Relaxed structures from a DFT study of an O vacancy holding one H in amorphous InGaZnO4 of low density (5.24 g/cm³)

They can include metastable forms and reference structures, such as a clean host or a free molecule. Learned potentials proposed many of the starting structures, and made any amorphous part.

A periodic cell (Ga24HIn24O95Zn24, charge +1), relaxed in r2SCAN:
168
Lattice="13.4749 0 0 0 13.4749 0 0 0 13.4749" pbc="T T T"
O 8.316 3.605 0.062
In 7.066 5.427 0.186
O 9.309 12.238 0.202
O 2.822 5.493 0.286
O 5.517 7.236 0.395
O 10.865 1.324 0.465
Zn 12.08 5.841 0.493
O 1.321 8.831 0.504
O 13.371 0.121 0.768
Zn 10.585 8.77 0.814
O 11.664 3.978 0.948
O 2.878 0.445 1.082
In 1.413 6.874 1.095
O 10.751 6.942 1.292
O 8.815 9.415 1.399
Zn 0.294 10.155 1.387
In 9.663 2.831 1.481
O 1.467 3.709 1.734
Ga 1.303 13.104 1.795
Zn 11.861 0.671 1.991
O 7.71 5.943 2.033
O 12.069 9.467 2.004
Zn 8.927 12.836 1.972
O 13.232 6.216 2.231
Zn 5.027 6.94 2.194
O 1.424 11.355 2.306
H 7.048 12.287 2.255
O 5.201 4.984 2.383
O 9.062 1.118 2.532
Zn 9.551 5.884 2.452
O 2.913 6.815 2.535
In 13.09 3.914 2.59
In 3.22 4.472 2.691
Ga 3.384 0.942 2.89
Ga 8.967 9.813 3.12
O 9.618 4.019 3.157
In 11.853 7.563 3.238
O 12.116 2.078 3.322
O 12.472 12.763 3.286
O 9.542 11.581 3.377
O 1.742 0.294 3.467
O 3.644 2.607 3.533
In 6.971 4.69 3.528
In 11.719 10.917 3.598
Ga 6.236 12.45 3.618
O 4.852 0.169 3.695
O 6.744 2.74 3.921
O 10.182 6.677 4.064
O 4.977 7.484 4.086
Zn 8.246 1.627 4.181
O 10.57 9.298 4.167
Ga 3.162 7.098 4.327
O 5.59 10.864 4.324
In 1.342 11.84 4.396
Zn 5.154 2.058 4.638
O 12.975 4.313 4.609
O 8.019 9.231 4.563
O 13.459 10.206 4.623
O 2.843 5.311 4.728
In 10.901 3.34 4.779
O 7.473 13.19 4.917
In 12.468 0.529 5.004
O 7.705 5.693 5.215
O 12.831 7.375 5.178
In 6.131 8.749 5.171
O 2.249 8.289 5.324
Zn 9.211 12.217 5.3
O 9.331 2.282 5.579
Ga 0.477 8.752 5.609
Ga 9.468 6.141 5.734
Ga 9.52 9.189 5.723
Ga 12.552 5.673 5.84
Ga 4.58 11.21 5.812
O 2.842 11.672 5.838
O 10.781 13.113 5.864
O 0.474 12.925 5.996
O 10.856 5.003 6.115
O 12.155 2.131 6.269
Zn 0.287 3.153 6.33
Ga 3.143 4.548 6.345
O 5.446 1.436 6.495
O 4.97 4.301 6.514
O 4.659 9.501 6.526
Ga 6.73 0.132 6.601
O 2.24 2.935 6.671
O 9.809 7.742 6.695
O 9.429 10.741 6.657
O 6.79 7.784 7.015
O 5.737 12.088 6.971
In 10.105 1.178 7.117
In 6.682 5.542 7.051
Zn 2.868 8.839 7.112
O 0.077 4.92 7.153
O 0.915 9.223 7.36
In 1.87 12.629 7.483
Ga 5.54 2.877 7.634
O 8.168 0.308 7.694
O 7.212 3.482 7.815
O 2.694 5.591 7.831
O 8.727 5.679 7.795
Zn 8.567 7.571 8.189
Zn 5.56 8.67 8.18
Ga 2.594 2.399 8.434
Zn 10.065 10.945 8.412
O 10.131 2.815 8.539
Ga 8.77 4.039 8.635
Ga 1.058 5.108 8.671
O 3.507 11.681 8.729
Ga 5.325 11.771 8.749
O 3.675 8.299 8.771
O 2.225 0.674 8.862
O 4.321 2.81 9.027
O 5.964 5.951 9.024
O 10.376 0.108 9.104
In 0.138 9.839 9.089
O 0.683 11.867 9.195
In 3.977 6.312 9.311
O 1.388 3.421 9.387
O 5.977 10.14 9.367
O 11.694 10.681 9.444
Zn 12.32 12.784 9.52
Ga 8.325 13.223 9.478
O 0.347 6.428 9.641
O 6.379 12.964 9.633
O 12.687 1.212 9.676
O 8.652 8.621 9.735
Ga 10.978 1.811 9.81
O 8.783 11.441 9.778
Ga 7.613 10.099 10.193
O 8.363 4.344 10.397
In 2.52 12.459 10.411
Zn 0.593 2.103 10.577
Zn 6.999 5.74 10.64
Zn 3.724 9.135 10.574
O 3.286 5.176 10.879
O 13.435 8.932 11.018
Zn 5.717 0.495 11.063
In 4.553 3.495 11.126
O 5.023 7.846 11.136
O 8.378 0.607 11.16
Ga 0.675 6.995 11.271
O 2.587 10.504 11.268
O 6.139 2.247 11.48
O 10.471 2.248 11.52
In 8.176 2.729 11.646
Zn 9.084 8.09 11.559
In 11.83 10.377 11.574
O 2.293 7.797 11.692
O 11.798 12.582 11.661
O 4.023 13.338 11.656
O 1.358 0.159 11.814
O 7.446 9.801 12.018
O 5.739 5.005 12.101
O 7.845 6.799 12.127
O 0.111 2.948 12.208
Ga 1.434 9.496 12.269
In 10.052 0.171 12.362
O 3.068 2.62 12.371
In 4.067 6.478 12.438
O 10.342 9.289 12.423
Zn 6.397 8.256 12.477
Ga 13.399 12.792 12.619
Ga 2.936 0.844 12.752
O 0.167 6.101 12.818
O 0.071 10.925 12.839
Zn 11.856 2.743 12.889
In 1.598 3.99 13.079
Zn 8.61 10.557 13.296

A periodic cell (Ga24HIn24O95Zn24, charge +1), relaxed in HSE06:
168
Lattice="13.4749 0 0 0 13.4749 0 0 0 13.4749" pbc="T T T"
O 8.37 3.607 0.028
In 7.117 5.417 0.153
O 2.73 5.519 0.215
O 9.269 12.266 0.183
O 5.496 7.206 0.38
O 10.903 1.309 0.482
Zn 12.003 5.862 0.478
O 1.398 8.829 0.491
O 13.426 0.059 0.783
Zn 10.571 8.779 0.82
O 11.697 3.978 0.89
O 2.914 0.398 1.097
In 1.339 6.864 1.062
O 10.688 6.952 1.318
O 8.809 9.45 1.399
Zn 0.324 10.106 1.381
In 9.689 2.829 1.46
O 1.448 3.715 1.788
Ga 1.355 13.036 1.806
Zn 11.959 0.677 1.988
O 7.683 5.803 2.037
O 12.086 9.445 2.015
Zn 8.914 12.871 1.961
Zn 4.9 6.949 2.147
O 13.179 6.212 2.226
H 7.03 12.232 2.257
O 1.422 11.304 2.353
O 8.927 1.174 2.46
O 5.072 5.016 2.464
Zn 9.514 5.853 2.498
O 2.818 6.789 2.537
In 13.03 3.935 2.576
In 3.136 4.455 2.817
Ga 3.396 0.921 2.899
O 9.865 4.011 3.107
Ga 8.952 9.858 3.115
In 11.806 7.547 3.23
O 12.174 2.058 3.332
O 12.473 12.746 3.318
O 9.553 11.613 3.358
O 1.773 0.244 3.467
O 3.625 2.58 3.56
In 6.798 4.758 3.582
In 11.734 10.901 3.581
Ga 6.246 12.442 3.63
O 4.884 0.181 3.679
O 6.728 2.81 3.98
O 4.926 7.543 4.041
O 10.119 6.728 4.073
O 10.545 9.324 4.144
Zn 8.234 1.689 4.157
Ga 3.126 7.128 4.308
O 5.57 10.875 4.34
In 1.332 11.832 4.429
O 7.992 9.262 4.545
Zn 5.159 2.031 4.64
O 13.005 4.322 4.597
O 13.431 10.231 4.679
In 10.955 3.322 4.797
O 2.836 5.351 4.782
O 7.476 13.197 4.92
In 12.469 0.516 5.023
In 6.106 8.764 5.145
O 7.687 5.688 5.22
O 12.812 7.379 5.152
O 2.216 8.3 5.321
Zn 9.23 12.229 5.285
O 9.366 2.271 5.546
Ga 0.448 8.751 5.616
Ga 9.461 6.141 5.735
Ga 9.499 9.19 5.695
Ga 12.562 5.678 5.821
Ga 4.57 11.213 5.832
O 2.841 11.694 5.858
O 10.784 13.131 5.891
O 0.493 12.95 6.009
O 10.867 5.017 6.081
O 12.184 2.135 6.26
Zn 0.315 3.171 6.307
Ga 3.147 4.583 6.392
O 5.466 1.446 6.509
O 4.642 9.498 6.512
Ga 6.737 0.131 6.602
O 4.971 4.341 6.554
O 9.447 10.741 6.628
O 2.269 2.959 6.684
O 9.795 7.755 6.677
O 6.781 7.792 6.976
O 5.732 12.1 6.978
In 10.085 1.187 7.111
O 0.101 4.942 7.127
In 6.696 5.559 7.064
Zn 2.852 8.807 7.114
O 0.887 9.165 7.379
In 1.888 12.667 7.49
Ga 5.552 2.891 7.633
O 8.166 0.321 7.704
O 7.215 3.508 7.822
O 8.745 5.682 7.783
O 2.691 5.623 7.866
Zn 8.574 7.582 8.173
Zn 5.562 8.682 8.156
Ga 2.618 2.41 8.441
Zn 10.076 10.977 8.383
O 10.127 2.809 8.533
Ga 8.78 4.047 8.629
Ga 1.043 5.135 8.665
O 3.528 11.711 8.736
O 3.694 8.274 8.757
Ga 5.344 11.777 8.759
O 2.244 0.69 8.866
O 4.343 2.814 9.034
O 6.002 5.999 9.023
O 10.385 0.109 9.089
In 0.123 9.877 9.062
O 0.701 11.88 9.175
In 4.016 6.301 9.319
O 6.002 10.142 9.341
O 1.405 3.448 9.362
O 11.7 10.711 9.438
Zn 12.338 12.799 9.527
Ga 8.338 13.219 9.482
O 12.682 1.228 9.691
O 0.245 6.365 9.668
O 8.646 8.607 9.734
O 6.404 12.953 9.652
Ga 10.966 1.8 9.803
O 8.788 11.434 9.753
Ga 7.624 10.094 10.181
O 8.376 4.328 10.392
In 2.541 12.441 10.415
Zn 0.551 2.2 10.537
Zn 7.014 5.726 10.645
Zn 3.68 9.09 10.563
O 3.362 5.137 10.862
O 13.425 8.964 10.97
Zn 5.753 0.461 11.104
In 4.592 3.463 11.145
O 4.994 7.82 11.145
O 8.429 0.611 11.155
Ga 0.603 7.021 11.254
O 2.586 10.493 11.262
O 6.173 2.225 11.482
O 10.499 2.235 11.52
In 8.199 2.717 11.639
O 2.253 7.782 11.625
Zn 9.092 8.1 11.555
In 11.833 10.371 11.559
O 11.818 12.571 11.678
O 4.059 13.29 11.665
O 1.408 0.076 11.855
O 7.446 9.789 12.004
O 5.766 4.982 12.115
O 7.853 6.804 12.133
O 0.171 2.933 12.235
Ga 1.434 9.478 12.249
In 10.083 0.172 12.379
O 3.144 2.563 12.424
In 4.057 6.444 12.427
O 10.358 9.295 12.421
Zn 6.378 8.243 12.464
Ga 13.427 12.746 12.63
Ga 2.975 0.777 12.766
O 0.039 6.271 12.825
O 0.058 10.882 12.842
Zn 11.882 2.742 12.866
In 1.675 3.868 13.163
Zn 8.578 10.576 13.296

A periodic cell (Ga24HIn24O95Zn24, net moment 1 μB), relaxed in r2SCAN:
168
Lattice="13.4749 0 0 0 13.4749 0 0 0 13.4749" pbc="T T T"
Zn 8.456 10.817 0.01
O 8.336 3.598 0.067
In 7.096 5.439 0.2
O 2.824 5.501 0.337
O 10.808 1.249 0.446
O 5.536 7.258 0.439
Zn 12.062 5.848 0.487
O 1.291 8.858 0.518
Zn 10.563 8.728 0.728
H 7.743 12.183 0.749
O 13.388 0.147 0.777
O 11.651 3.954 0.929
O 2.888 0.445 1.123
In 1.391 6.899 1.092
O 10.729 6.908 1.348
O 8.847 9.432 1.365
Zn 0.232 10.182 1.369
In 9.635 2.76 1.484
O 1.444 3.696 1.736
Ga 1.3 13.107 1.817
Zn 11.831 0.626 1.975
O 12.036 9.444 2.012
O 7.706 5.894 2.069
Zn 8.43 12.778 2.109
O 13.222 6.202 2.231
Zn 4.979 6.971 2.22
O 1.379 11.356 2.331
O 8.963 1.037 2.505
O 5.143 5.021 2.452
Zn 9.55 5.826 2.489
In 13.058 3.9 2.577
O 2.871 6.863 2.564
In 3.166 4.493 2.709
Ga 3.356 0.96 2.929
Ga 8.933 9.788 3.103
O 9.642 3.956 3.15
In 11.825 7.551 3.229
O 12.084 2.049 3.304
O 12.427 12.745 3.293
O 9.438 11.583 3.357
O 1.715 0.296 3.495
O 3.623 2.627 3.563
In 6.898 4.712 3.576
In 11.684 10.896 3.575
Ga 6.211 12.458 3.689
O 4.816 0.179 3.752
O 6.721 2.747 3.932
O 10.171 6.651 4.097
O 4.935 7.508 4.125
Zn 8.232 1.638 4.182
O 10.525 9.301 4.164
Ga 3.117 7.125 4.359
O 5.555 10.863 4.392
In 1.307 11.836 4.423
O 12.947 4.309 4.6
O 7.981 9.198 4.552
Zn 5.136 2.069 4.671
O 13.413 10.216 4.663
In 10.899 3.339 4.793
O 2.799 5.332 4.751
In 12.441 0.523 5.002
O 7.467 13.218 4.988
O 7.685 5.696 5.247
O 12.812 7.377 5.183
In 6.091 8.768 5.219
Zn 9.198 12.214 5.292
O 2.211 8.299 5.389
O 9.322 2.278 5.576
Ga 0.433 8.766 5.662
Ga 9.478 9.194 5.721
Ga 12.542 5.67 5.836
Ga 9.454 6.138 5.773
Ga 4.551 11.217 5.891
O 2.818 11.692 5.867
O 10.757 13.117 5.879
O 0.453 12.944 6.015
O 10.85 5 6.145
O 12.14 2.133 6.261
Zn 0.273 3.139 6.37
Ga 3.123 4.567 6.363
O 5.426 1.452 6.532
O 4.952 4.319 6.522
O 4.618 9.508 6.595
Ga 6.715 0.153 6.666
O 2.232 2.947 6.698
O 9.78 7.759 6.709
O 9.414 10.746 6.655
O 5.737 12.095 7.021
In 10.078 1.183 7.13
O 0.082 4.926 7.15
In 6.658 5.571 7.084
O 6.757 7.803 7.057
Zn 2.815 8.839 7.191
O 0.853 9.236 7.42
In 1.857 12.643 7.509
Ga 5.527 2.903 7.656
O 8.152 0.36 7.752
O 7.199 3.51 7.818
O 8.713 5.702 7.811
O 2.688 5.614 7.851
Zn 8.555 7.6 8.217
Zn 5.539 8.692 8.251
Zn 10.089 10.969 8.403
Ga 2.597 2.415 8.464
O 10.116 2.845 8.522
Ga 8.754 4.059 8.647
Ga 1.048 5.124 8.683
O 3.654 8.308 8.838
O 3.532 11.694 8.76
Ga 5.352 11.768 8.81
O 2.248 0.685 8.882
O 10.376 0.144 9.133
O 4.321 2.84 9.056
O 5.939 5.941 9.061
In 0.07 9.864 9.17
O 0.705 11.88 9.194
O 1.408 3.452 9.416
In 3.953 6.317 9.359
O 6.003 10.147 9.431
O 12.731 1.337 9.462
O 11.654 10.73 9.514
Zn 12.41 12.864 9.495
Ga 8.337 13.226 9.52
O 0.34 6.419 9.672
O 8.763 11.432 9.732
O 6.392 12.989 9.67
Ga 11.019 1.856 9.768
O 8.602 8.575 9.801
Ga 7.644 10.09 10.279
O 8.36 4.347 10.414
In 2.563 12.466 10.442
Zn 0.558 2.122 10.565
Zn 6.993 5.754 10.671
Zn 3.687 9.114 10.67
O 3.297 5.177 10.932
O 0.004 8.928 11.039
Zn 5.755 0.506 11.119
O 8.403 0.576 11.233
In 4.578 3.506 11.164
O 5.045 7.867 11.192
Ga 0.652 7.054 11.287
O 2.587 10.532 11.337
O 10.519 2.247 11.49
O 6.183 2.269 11.476
O 12.042 12.827 11.483
Zn 9.186 8.004 11.587
In 8.229 2.713 11.658
O 2.307 7.795 11.746
In 11.56 10.553 11.706
O 4.073 13.344 11.709
O 1.44 0.186 11.836
O 5.742 5.016 12.147
O 7.518 9.832 12.107
O 0.128 2.907 12.23
O 7.843 6.798 12.15
In 10.18 0.094 12.259
O 10.741 8.755 12.3
Ga 1.364 9.539 12.282
O 3.116 2.645 12.439
In 4.077 6.498 12.487
Zn 6.446 8.286 12.518
Ga 0 12.82 12.619
Ga 2.98 0.863 12.792
O 0.175 6.083 12.824
Zn 11.855 2.715 12.898
O 0.005 10.957 12.859
O 10.106 11.59 12.855
In 1.598 4.015 13.074

A periodic cell (Ga24HIn24O95Zn24, net moment 1 μB), relaxed in HSE06:
168
Lattice="13.4749 0 0 0 13.4749 0 0 0 13.4749" pbc="T T T"
O 8.369 3.595 0.048
In 7.128 5.433 0.175
O 2.782 5.512 0.293
O 5.521 7.232 0.427
O 10.83 1.24 0.459
Zn 12.026 5.854 0.472
O 1.331 8.842 0.499
Zn 10.546 8.727 0.734
H 7.738 12.21 0.729
O 13.424 0.089 0.797
O 11.676 3.951 0.899
O 2.919 0.409 1.139
In 1.352 6.881 1.068
O 10.698 6.908 1.351
O 8.846 9.466 1.369
Zn 0.258 10.141 1.361
In 9.65 2.759 1.47
O 1.439 3.711 1.775
Ga 1.342 13.054 1.826
Zn 11.897 0.629 1.98
O 12.055 9.424 2.029
O 7.69 5.8 2.062
Zn 8.436 12.802 2.102
O 13.193 6.201 2.222
Zn 4.899 6.977 2.188
O 1.372 11.318 2.37
O 8.89 1.087 2.472
O 5.065 5.045 2.513
Zn 9.531 5.807 2.506
In 13.027 3.91 2.566
O 2.809 6.84 2.565
In 3.12 4.484 2.796
Ga 3.365 0.946 2.938
O 9.791 3.949 3.116
Ga 8.922 9.826 3.103
In 11.801 7.539 3.213
O 12.132 2.038 3.312
O 12.413 12.732 3.331
O 9.439 11.61 3.352
O 1.743 0.255 3.495
O 3.608 2.61 3.578
In 6.802 4.758 3.604
In 11.707 10.876 3.571
O 4.839 0.192 3.745
Ga 6.213 12.456 3.716
O 6.71 2.802 3.975
O 10.135 6.69 4.087
O 4.895 7.568 4.088
O 10.505 9.325 4.149
Zn 8.218 1.682 4.169
Ga 3.093 7.149 4.344
O 5.534 10.876 4.407
O 7.96 9.229 4.543
In 1.301 11.833 4.452
O 12.964 4.322 4.583
Zn 5.138 2.057 4.672
O 13.399 10.236 4.712
In 10.936 3.325 4.798
O 2.805 5.361 4.785
In 12.434 0.51 5.027
O 7.465 13.228 5
O 7.674 5.695 5.245
O 12.796 7.387 5.16
In 6.073 8.779 5.201
Zn 9.211 12.224 5.287
O 2.184 8.299 5.39
O 9.349 2.275 5.552
Ga 0.411 8.765 5.673
Ga 9.464 9.2 5.7
Ga 12.542 5.68 5.813
Ga 9.451 6.145 5.754
Ga 4.54 11.218 5.912
O 2.812 11.704 5.89
O 10.751 13.14 5.913
O 0.469 12.966 6.024
O 10.852 5.013 6.105
O 12.168 2.144 6.245
Zn 0.296 3.166 6.336
Ga 3.129 4.598 6.396
O 5.439 1.469 6.544
O 4.954 4.357 6.56
O 4.605 9.503 6.583
O 9.437 10.745 6.639
Ga 6.713 0.158 6.673
O 2.255 2.972 6.704
O 9.766 7.766 6.685
O 6.748 7.807 7.023
O 5.723 12.111 7.029
In 10.049 1.196 7.129
O 0.099 4.954 7.116
In 6.675 5.583 7.089
Zn 2.8 8.808 7.194
O 0.828 9.191 7.441
In 1.865 12.668 7.521
Ga 5.532 2.921 7.66
O 8.141 0.377 7.765
O 7.199 3.531 7.824
O 8.726 5.704 7.806
O 2.684 5.648 7.87
Zn 8.563 7.606 8.199
Zn 5.538 8.696 8.23
Zn 10.097 10.981 8.394
Ga 2.613 2.422 8.463
O 10.109 2.845 8.516
Ga 8.758 4.067 8.645
Ga 1.034 5.155 8.663
O 3.669 8.28 8.826
O 3.547 11.717 8.775
Ga 5.365 11.773 8.82
O 2.261 0.697 8.877
O 10.37 0.15 9.128
O 4.333 2.845 9.062
O 5.969 5.979 9.055
In 0.057 9.885 9.16
O 0.715 11.883 9.183
O 1.419 3.483 9.379
In 3.985 6.301 9.361
O 6.023 10.148 9.403
O 12.714 1.357 9.473
O 11.658 10.744 9.523
Zn 12.432 12.882 9.519
Ga 8.347 13.223 9.525
O 0.25 6.357 9.697
O 8.761 11.428 9.714
O 6.411 12.978 9.687
Ga 10.996 1.849 9.764
O 8.607 8.573 9.789
Ga 7.649 10.087 10.266
O 8.365 4.328 10.412
Zn 0.496 2.253 10.521
In 2.581 12.444 10.455
Zn 6.999 5.737 10.674
Zn 3.655 9.073 10.66
O 3.356 5.145 10.917
O 0.001 8.931 11.007
Zn 5.79 0.472 11.159
O 8.435 0.582 11.236
In 4.6 3.476 11.185
O 5.026 7.842 11.197
Ga 0.609 7.051 11.275
O 2.58 10.511 11.33
O 6.2 2.249 11.485
O 10.533 2.244 11.49
O 12.061 12.833 11.502
Zn 9.195 7.998 11.563
In 8.237 2.705 11.658
O 2.282 7.767 11.698
In 11.55 10.553 11.702
O 4.104 13.308 11.721
O 1.49 0.091 11.891
O 7.499 9.828 12.088
O 5.76 4.992 12.157
O 7.85 6.796 12.15
In 10.202 0.1 12.271
O 0.168 2.897 12.253
O 10.732 8.769 12.304
Ga 1.356 9.513 12.26
O 3.156 2.6 12.473
In 4.073 6.471 12.474
Zn 6.431 8.275 12.507
Ga 0.017 12.778 12.634
Ga 3.01 0.811 12.806
O 0.119 6.147 12.826
O 10.093 11.597 12.816
Zn 11.87 2.715 12.885
O 13.457 10.918 12.857
In 1.648 3.939 13.134
Zn 8.444 10.82 13.459

A periodic cell (Ga24HIn24O95Zn24, charge -1), relaxed in r2SCAN:
168
Lattice="13.4749 0 0 0 13.4749 0 0 0 13.4749" pbc="T T T"
O 8.254 3.894 0.286
O 2.83 5.479 0.34
O 9.373 12.166 0.293
O 10.775 1.419 0.407
In 6.96 5.578 0.364
O 5.465 7.326 0.461
Zn 12.078 5.898 0.551
O 1.341 8.862 0.63
O 13.367 0.208 0.666
Zn 10.663 8.853 0.878
O 11.637 4.05 1.04
O 2.796 0.43 1.109
In 1.424 6.893 1.134
O 10.758 6.995 1.359
O 8.816 9.34 1.436
In 9.636 2.888 1.514
Zn 0.24 10.19 1.504
Zn 11.813 0.67 1.836
O 1.485 3.696 1.778
Ga 1.149 13.102 1.836
O 12.042 9.52 2.131
Zn 8.922 12.796 2.051
O 7.665 6.156 2.213
H 6.925 12.284 2.236
O 5.274 4.975 2.342
O 13.255 6.248 2.293
Zn 5.074 6.964 2.284
O 1.516 11.364 2.318
O 8.951 1.131 2.477
Zn 9.532 5.968 2.502
In 13.103 3.958 2.601
O 2.947 6.796 2.567
In 3.271 4.482 2.664
Ga 3.309 0.944 2.874
O 12.588 12.74 3.04
O 12.094 2.084 3.247
O 9.487 4.038 3.233
Ga 8.975 9.748 3.156
In 11.866 7.662 3.289
O 9.395 11.532 3.417
O 1.655 0.341 3.491
O 3.665 2.604 3.506
In 7.063 4.666 3.549
Ga 6.165 12.428 3.615
O 4.766 0.143 3.716
In 11.606 11.147 3.953
O 6.76 2.76 4.1
O 10.264 6.642 4.136
Zn 8.225 1.571 4.186
O 4.968 7.449 4.172
O 10.574 9.337 4.254
Ga 3.147 7.073 4.363
O 5.592 10.84 4.381
In 1.425 11.781 4.386
Zn 5.132 2.007 4.642
O 12.955 4.278 4.636
O 8.021 9.094 4.579
O 2.835 5.279 4.732
O 13.457 10.219 4.664
In 12.647 0.553 4.771
In 10.88 3.286 4.759
O 7.415 13.188 4.892
O 12.842 7.372 5.225
O 7.695 5.683 5.272
O 2.255 8.289 5.343
In 6.149 8.694 5.253
O 11 12.786 5.344
Zn 9.141 12.216 5.358
O 9.51 1.965 5.523
Ga 0.482 8.763 5.646
Ga 12.493 5.664 5.824
Ga 9.457 6.104 5.781
Ga 9.493 9.165 5.781
Ga 4.618 11.183 5.889
O 2.868 11.612 5.883
O 0.521 12.913 5.928
O 10.826 4.918 6.125
O 12.223 2.01 6.206
Zn 0.26 3.163 6.353
Ga 3.118 4.534 6.36
O 5.43 1.396 6.528
Ga 6.754 0.13 6.603
O 4.929 4.287 6.566
O 4.684 9.476 6.599
O 2.202 2.938 6.702
O 9.801 7.703 6.742
O 9.366 10.736 6.651
O 5.77 12.085 7.031
In 10.412 1.001 7.086
In 6.669 5.51 7.108
O 6.782 7.745 7.098
Zn 2.882 8.828 7.148
O 0 4.931 7.175
O 0.95 9.21 7.39
In 1.832 12.573 7.485
O 8.307 0.136 7.557
Ga 5.476 2.846 7.666
O 7.158 3.434 7.801
O 2.655 5.625 7.812
O 8.731 5.597 7.813
Zn 8.612 7.489 8.26
Zn 5.569 8.644 8.28
Zn 10.283 11.114 8.315
O 10.906 12.958 8.381
Ga 2.514 2.375 8.476
O 10.008 2.635 8.522
Ga 8.714 3.937 8.662
Ga 1.02 5.18 8.652
O 2.085 0.657 8.838
O 3.658 8.294 8.832
O 3.545 11.738 8.771
Ga 5.363 11.78 8.816
O 4.249 2.768 9.059
O 5.905 5.915 9.067
In 0.081 9.734 9.115
O 0.668 11.792 9.171
In 3.926 6.293 9.334
Ga 8.328 13.09 9.335
O 1.31 3.477 9.359
O 11.58 10.139 9.424
O 6.001 10.151 9.413
Zn 12.462 12.924 9.509
O 0.425 6.52 9.67
O 8.808 11.349 9.685
O 6.443 13.012 9.677
O 12.348 1.364 9.841
O 8.493 8.425 9.86
Ga 10.616 1.88 10.099
Ga 7.665 10.042 10.206
O 8.231 4.403 10.373
In 2.486 12.435 10.431
O 9.203 0.69 10.521
Zn 0.23 2.422 10.512
Zn 6.939 5.82 10.716
Zn 3.662 9.094 10.663
O 3.269 5.16 10.916
Zn 5.662 0.571 11.056
O 0.016 8.924 11.125
In 4.573 3.505 11.178
O 5.029 7.845 11.171
Ga 0.683 7.055 11.339
O 6.224 2.295 11.388
O 2.583 10.506 11.351
O 11.98 12.439 11.418
In 11.785 10.365 11.525
O 10.398 2.96 11.553
O 4.021 13.36 11.649
Zn 9.095 8.043 11.67
O 1.383 0.067 11.85
O 2.322 7.803 11.812
In 8.2 2.991 11.866
O 7.438 9.855 12.05
O 5.707 5.024 12.204
O 7.784 6.83 12.241
O 0.082 3.017 12.28
O 3.116 2.603 12.448
Ga 1.401 9.56 12.398
In 4.054 6.49 12.481
Zn 6.378 8.322 12.512
O 10.351 9.251 12.471
Ga 13.356 12.743 12.581
In 9.097 0.486 12.771
Ga 2.883 0.81 12.771
Zn 11.769 2.865 12.897
O 0.16 6.145 12.868
O 0.046 10.896 12.988
In 1.633 3.96 13.125
Zn 8.646 10.508 13.346
